Relaxed structures: HfRh6SiP3

The amount of C in HfRh6SiP3 was varied, by putting it in place of one P atom in cells of 33 and 22 atoms. In each cell the atoms and the lattice relaxed.

HfRh6SiP3 (P-6), relaxed in PBEsol:
{"group": "P-6", "cell": {"a": 6.93, "c": 3.651}, "sites": [["Hf", "1e", "2/3", "1/3", 0], ["P", "3k", 0.0395, 0.5291, 0.5], ["Rh", "3j", 0.1657, 0.7627, 0], ["Rh", "3k", 0.2825, 0.1225, 0.5], ["Si", "1a", 0, 0, 0]]}

HfRh6SiP3 (P-6), relaxed in HSE06:
{"group": "P-6", "cell": {"a": 6.95, "c": 3.636}, "sites": [["Hf", "1e", "2/3", "1/3", 0], ["P", "3k", 0.0386, 0.5311, 0.5], ["Rh", "3j", 0.1632, 0.7602, 0], ["Rh", "3k", 0.2848, 0.1207, 0.5], ["Si", "1a", 0, 0, 0]]}

C substituting for P in HfRh6SiP3 (P-6), 11.1% C, relaxed in r2SCAN:
33
Lattice="6.9325 0.0172 3.6526 -3.461 5.9867 3.6709 -3.5048 -6.0282 3.6982" pbc="T T T"
Rh -2.268 3.027 3.645
Rh -1.578 -3.562 3.668
Si 3.433 -1.978 3.683
Hf 0.003 -0.073 3.713
Rh -3.162 0.371 3.722
Rh 3.786 0.455 3.676
Rh 1.929 2.52 3.73
Si -0.011 3.976 3.657
Rh 1.062 -2.856 3.86
P 3.537 3.753 5.411
P 1.432 -4.93 5.495
Rh -3.662 -3.7 5.508
Rh 3.279 -3.704 5.468
C 0.247 -1.881 5.493
Rh -1.73 -1.408 5.519
Rh 4.983 -1.304 5.512
Rh -4.887 -1.112 5.486
Rh 2.086 -0.963 5.511
P -1.935 0.919 5.521
P 4.995 1.016 5.532
P -5.074 1.098 5.501
P 1.831 1.214 5.546
P -3.383 3.75 5.539
Rh 1.528 4.717 5.507
Rh -1.386 4.959 5.515
P -1.627 -4.823 5.559
Rh -0.222 2.308 5.574
Rh 1.073 -2.858 7.112
Si 3.441 -2.05 7.334
Hf -0.042 -0.097 7.327
Rh -3.179 0.356 7.308
Hf 3.465 5.986 7.306
Rh 1.941 2.531 7.363

C substituting for P in HfRh6SiP3 (P-6), 11.1% C, relaxed in PBEsol:
33
Lattice="6.897 0.0183 3.6298 -3.4362 5.9536 3.6367 -3.4829 -5.9979 3.6656" pbc="T T T"
Rh -1.544 -3.51 3.626
Rh -2.224 2.959 3.615
Si -0.001 3.954 3.624
Si 3.414 -1.969 3.657
Hf 0.013 -0.062 3.676
Rh -3.19 0.363 3.701
Rh 3.725 0.455 3.655
Rh 1.938 2.539 3.695
Rh 1.078 -2.871 3.838
Rh 3.287 -3.693 5.428
Rh -4.872 -1.128 5.448
P -5.006 1.087 5.445
P 3.505 3.702 5.377
P 1.414 -4.881 5.455
P -1.572 -4.799 5.502
Rh -3.615 -3.689 5.456
C 0.236 -1.885 5.452
Rh -1.729 -1.387 5.466
Rh 4.951 -1.273 5.475
Rh 2.068 -0.974 5.469
P -1.931 0.943 5.476
P 4.95 1.045 5.496
P 1.866 1.209 5.499
Rh -0.189 2.295 5.526
P -3.379 3.692 5.495
Rh 1.516 4.71 5.465
Rh -1.387 4.913 5.464
Rh 1.088 -2.876 7.051
Rh -3.188 0.353 7.248
Si 3.425 -2.039 7.28
Hf -0.034 -0.098 7.269
Rh 1.961 2.562 7.299
Hf 3.453 5.954 7.253

C substituting for P in HfRh6SiP3 (P-6), 11.1% C, relaxed in HSE06:
33
Lattice="6.9121 0.0173 3.6103 -3.4504 5.9681 3.628 -3.4947 -6.0101 3.6555" pbc="T T T"
Rh -1.558 -3.531 3.618
Si 3.425 -1.965 3.647
Rh 3.74 0.457 3.632
Rh -2.24 2.98 3.604
Si -0.012 3.958 3.614
Hf 0.01 -0.062 3.667
Rh -3.189 0.369 3.686
Rh 1.937 2.539 3.692
Rh 1.067 -2.865 3.83
P 3.521 3.708 5.348
P 1.404 -4.902 5.43
Rh -3.65 -3.701 5.44
Rh 3.277 -3.72 5.387
C 0.254 -1.889 5.433
Rh -1.715 -1.388 5.45
Rh -4.89 -1.113 5.419
P -5.028 1.099 5.432
Rh 1.53 4.71 5.446
P -1.601 -4.796 5.491
Rh 4.973 -1.284 5.455
Rh 2.07 -0.949 5.451
P -1.949 0.929 5.457
P 4.954 1.033 5.468
P 1.846 1.226 5.486
Rh -0.22 2.29 5.526
P -3.38 3.711 5.48
Rh -1.393 4.944 5.451
Rh 1.09 -2.877 7.015
Si 3.433 -2.049 7.243
Hf -0.046 -0.106 7.242
Rh -3.201 0.349 7.22
Rh 1.957 2.561 7.277
Hf -0.032 -0.044 10.875

C substituting for P in HfRh6SiP3 (P-6), 16.7% C, relaxed in r2SCAN:
22
Lattice="6.9227 0.0456 0 -3.4218 5.9697 0 0 0 7.3486" pbc="T T T"
Rh 3.792 0.432 0.022
Si 0.012 3.975 0.015
Hf 3.494 5.928 0.052
Rh 4.578 3.178 0.169
P 4.985 1.09 1.837
P 1.948 1.247 1.837
Rh -0.121 2.329 1.837
C 3.766 4.14 1.837
Rh 1.777 4.658 1.837
Rh -1.309 4.998 1.837
Rh 4.578 3.178 3.505
Hf 3.494 5.928 3.622
Rh 3.792 0.432 3.652
Rh 1.936 2.496 3.719
Si 0.012 3.975 3.659
P 4.976 0.982 5.511
P 1.782 1.143 5.511
Rh -0.234 2.308 5.511
P 3.556 3.745 5.511
Rh 1.534 4.66 5.511
Rh -1.377 4.917 5.511
Rh 1.936 2.496 7.304

C substituting for P in HfRh6SiP3 (P-6), 16.7% C, relaxed in PBEsol:
22
Lattice="6.8804 0.0474 0 -3.3992 5.935 0 0 0 7.2972" pbc="T T T"
Rh 3.736 0.431 0.021
Si 0.013 3.952 0.018
Hf 3.474 5.9 0.046
Rh 4.564 3.13 0.178
P 4.94 1.107 1.824
P 1.973 1.245 1.824
Rh -0.1 2.308 1.824
C 3.73 4.103 1.824
Rh 1.75 4.639 1.824
Rh -1.312 4.96 1.824
Rh 4.564 3.13 3.471
Rh 3.736 0.431 3.628
Si 0.013 3.952 3.631
Hf 3.474 5.9 3.603
Rh 1.942 2.512 3.698
P 4.931 1.008 5.473
P 1.809 1.134 5.473
Rh -0.213 2.296 5.473
P 3.521 3.692 5.473
Rh 1.52 4.651 5.473
Rh -1.376 4.869 5.473
Rh 1.942 2.512 7.248

C substituting for P in HfRh6SiP3 (P-6), 16.7% C, relaxed in HSE06:
22
Lattice="6.8931 0.0455 0 -3.4071 5.9408 0 0 0 7.2885" pbc="T T T"
Rh 3.755 0.431 0.021
Si 0.013 3.955 0.014
Hf 3.482 5.898 0.05
Rh 4.571 3.144 0.169
P 4.941 1.097 1.822
P 1.953 1.25 1.822
Rh -0.124 2.309 1.822
C 3.761 4.094 1.822
Rh 1.777 4.641 1.822
Rh -1.307 4.975 1.822
Rh 4.571 3.144 3.475
Rh 3.755 0.431 3.623
Si 0.013 3.955 3.63
Hf 3.482 5.898 3.594
Rh 1.937 2.5 3.69
P 4.932 0.99 5.466
P 1.794 1.155 5.466
Rh -0.239 2.289 5.466
P 3.54 3.705 5.466
Rh 1.532 4.641 5.466
Rh -1.377 4.903 5.466
Rh 1.937 2.5 7.243
